Relaxed structures: Cd(0001) on Mo2C(101) (ζ-Fe2N structure)

The metal film is strained to fit the substrate, and the learned potential PET-MAD placed it. DFT then relaxed the substrate's upper half and the film's two nearest planes, with the rest of the film rigid.

The strained film alone (64 Cd atoms), relaxed in r2SCAN+rVV10:
64
Lattice="0 6.0399 0 -21.0592 0 0 0 0 30.5151" pbc="T T F"
Cd -12.633 0.806 16.721
Cd -7.361 0.789 16.75
Cd -2.11 0.843 16.723
Cd -20.518 2.299 16.717
Cd -15.253 2.316 16.741
Cd -17.893 3.824 16.735
Cd -12.617 3.822 16.734
Cd -7.394 3.809 16.703
Cd -2.087 3.863 16.689
Cd -20.52 5.321 16.709
Cd -15.273 5.341 16.708
Cd -9.995 5.323 16.729
Cd -4.758 5.333 16.706
Cd -17.881 0.802 16.755
Cd -9.973 2.31 16.762
Cd -4.759 2.322 16.779
Cd -16.107 0.798 19.424
Cd -10.864 0.78 19.421
Cd -5.582 0.774 19.44
Cd -0.331 0.777 19.438
Cd -18.753 2.277 19.437
Cd -13.477 2.3 19.437
Cd -2.952 2.286 19.429
Cd -16.12 3.818 19.442
Cd -10.843 3.799 19.441
Cd -5.583 3.8 19.434
Cd -0.337 3.798 19.42
Cd -18.755 5.304 19.438
Cd -13.484 5.325 19.428
Cd -2.953 5.308 19.408
Cd -8.213 2.285 19.461
Cd -8.221 5.309 19.452
Cd -17.892 0.779 22.122
Cd -12.628 0.779 22.122
Cd -7.363 0.779 22.122
Cd -2.098 0.779 22.122
Cd -20.525 2.289 22.122
Cd -15.26 2.289 22.122
Cd -9.995 2.289 22.122
Cd -4.731 2.289 22.122
Cd -17.892 3.799 22.122
Cd -12.628 3.799 22.122
Cd -7.363 3.799 22.122
Cd -2.098 3.799 22.122
Cd -20.525 5.309 22.122
Cd -15.26 5.309 22.122
Cd -9.995 5.309 22.122
Cd -4.731 5.309 22.122
Cd -16.137 0.779 24.908
Cd -10.873 0.779 24.908
Cd -5.608 0.779 24.908
Cd -0.343 0.779 24.908
Cd -18.77 2.289 24.908
Cd -13.505 2.289 24.908
Cd -8.24 2.289 24.908
Cd -2.976 2.289 24.908
Cd -16.137 3.799 24.908
Cd -10.873 3.799 24.908
Cd -5.608 3.799 24.908
Cd -0.343 3.799 24.908
Cd -18.77 5.309 24.908
Cd -13.505 5.309 24.908
Cd -8.24 5.309 24.908
Cd -2.976 5.309 24.908

The substrate's slab alone (36 C and 72 Mo atoms), relaxed in r2SCAN+rVV10:
108
Lattice="0 6.0399 0 -21.0592 0 0 0 0 30.5151" pbc="T T F"
C -18.768 2.273 5.515
C -11.748 2.273 5.515
C -4.729 2.273 5.515
Mo -20.134 3.778 5.5
Mo -13.114 3.778 5.5
Mo -6.095 3.778 5.5
C -18.765 5.299 5.513
C -11.745 5.299 5.513
C -4.725 5.299 5.513
C -15.323 0.702 5.688
C -8.303 0.702 5.688
C -1.283 0.702 5.688
Mo -20.275 0.759 5.655
Mo -13.255 0.759 5.655
Mo -6.236 0.759 5.655
Mo -17.391 0.756 6.053
Mo -10.371 0.756 6.053
Mo -3.352 0.756 6.053
Mo -17.439 3.776 6.266
Mo -10.419 3.776 6.266
Mo -3.399 3.776 6.266
Mo -15.264 2.311 7.119
Mo -8.244 2.311 7.119
Mo -1.224 2.311 7.119
Mo -15.232 5.34 7.238
Mo -8.212 5.34 7.238
Mo -1.192 5.34 7.238
C -20.81 3.784 7.381
C -13.79 3.784 7.381
C -6.771 3.784 7.381
Mo -19.349 2.242 7.677
Mo -12.329 2.242 7.677
Mo -5.309 2.242 7.677
Mo -19.343 5.309 7.677
Mo -12.323 5.309 7.677
Mo -5.303 5.309 7.677
Mo -17.116 0.716 8.804
Mo -10.096 0.716 8.804
Mo -3.076 0.716 8.804
Mo -17.147 3.813 8.815
Mo -10.127 3.813 8.815
Mo -3.107 3.813 8.815
C -19.188 0.739 9.147
C -12.168 0.739 9.147
C -5.149 0.739 9.147
C -15.678 2.281 9.147
C -8.659 2.281 9.147
C -1.639 2.281 9.147
Mo -14.247 0.736 9.407
Mo -7.227 0.736 9.407
Mo -0.207 0.736 9.407
Mo -14.213 3.756 9.443
Mo -7.194 3.756 9.443
Mo -0.174 3.756 9.443
Mo -19.073 2.298 10.595
Mo -12.054 2.298 10.595
Mo -5.034 2.298 10.595
Mo -19.015 5.33 10.62
Mo -11.995 5.33 10.62
Mo -4.975 5.33 10.62
C -17.616 3.776 10.935
C -10.596 3.776 10.935
C -3.577 3.776 10.935
C -14.084 5.281 10.871
C -7.064 5.281 10.871
C -0.045 5.281 10.871
Mo -16.157 5.297 11.142
Mo -9.137 5.297 11.142
Mo -2.118 5.297 11.142
Mo -16.188 2.252 11.163
Mo -9.168 2.252 11.163
Mo -2.148 2.252 11.163
Mo -20.962 0.688 12.395
Mo -13.943 0.688 12.395
Mo -6.923 0.688 12.395
Mo -21 3.799 12.4
Mo -13.981 3.799 12.4
Mo -6.961 3.799 12.4
C -16.019 0.719 12.646
C -8.999 0.719 12.646
C -1.979 0.719 12.646
C -19.55 2.266 12.64
C -12.531 2.266 12.64
C -5.511 2.266 12.64
Mo -18.079 0.742 12.884
Mo -11.06 0.742 12.884
Mo -4.04 0.742 12.884
Mo -18.051 3.714 12.979
Mo -11.031 3.714 12.979
Mo -4.011 3.714 12.979
Mo -15.786 2.445 13.835
Mo -8.767 2.445 13.835
Mo -1.747 2.445 13.835
Mo -15.966 5.198 14.028
Mo -8.946 5.198 14.028
Mo -1.927 5.198 14.028
Mo -19.975 5.333 14.384
C -17.952 5.327 14.409
Mo -12.955 5.333 14.384
C -10.932 5.327 14.409
Mo -5.936 5.333 14.384
C -3.912 5.327 14.409
Mo -20.21 2.261 14.517
Mo -13.19 2.261 14.517
Mo -6.17 2.261 14.517
C -14.448 3.878 14.706
C -7.428 3.878 14.706
C -0.408 3.878 14.706

The strained film alone (64 Cd atoms), relaxed in r2SCAN+rVV10:
64
Lattice="0 6.0399 0 -21.0592 0 0 0 0 30.5151" pbc="T T F"
Cd -17.744 1.388 17.123
Cd -12.479 1.388 17.123
Cd -7.215 1.388 17.123
Cd -1.95 1.388 17.123
Cd -20.377 2.898 17.123
Cd -15.112 2.898 17.123
Cd -9.847 2.898 17.123
Cd -4.582 2.898 17.123
Cd -17.744 4.408 17.123
Cd -12.479 4.408 17.123
Cd -7.215 4.408 17.123
Cd -1.95 4.408 17.123
Cd -20.377 5.918 17.123
Cd -15.112 5.918 17.123
Cd -9.847 5.918 17.123
Cd -4.582 5.918 17.123
Cd -15.97 1.389 19.825
Cd -10.705 1.389 19.824
Cd -5.44 1.389 19.825
Cd -0.176 1.389 19.824
Cd -18.603 2.899 19.825
Cd -13.338 2.899 19.825
Cd -8.073 2.899 19.824
Cd -2.808 2.899 19.824
Cd -15.97 4.409 19.825
Cd -10.705 4.409 19.825
Cd -5.44 4.409 19.825
Cd -0.176 4.409 19.824
Cd -18.602 5.919 19.825
Cd -13.338 5.919 19.825
Cd -8.073 5.919 19.825
Cd -2.808 5.919 19.825
Cd -17.739 1.387 22.499
Cd -12.474 1.387 22.499
Cd -7.209 1.387 22.499
Cd -1.944 1.387 22.499
Cd -20.371 2.897 22.499
Cd -15.106 2.897 22.499
Cd -9.841 2.897 22.499
Cd -4.577 2.897 22.499
Cd -17.739 4.407 22.499
Cd -12.474 4.407 22.499
Cd -7.209 4.407 22.499
Cd -1.944 4.407 22.499
Cd -20.371 5.917 22.499
Cd -15.106 5.917 22.499
Cd -9.841 5.917 22.499
Cd -4.577 5.917 22.499
Cd -15.984 1.387 25.285
Cd -10.719 1.387 25.285
Cd -5.454 1.387 25.285
Cd -0.189 1.387 25.285
Cd -18.616 2.897 25.285
Cd -13.351 2.897 25.285
Cd -8.086 2.897 25.285
Cd -2.822 2.897 25.285
Cd -15.984 4.407 25.285
Cd -10.719 4.407 25.285
Cd -5.454 4.407 25.285
Cd -0.189 4.407 25.285
Cd -18.616 5.917 25.285
Cd -13.351 5.917 25.285
Cd -8.086 5.917 25.285
Cd -2.822 5.917 25.285
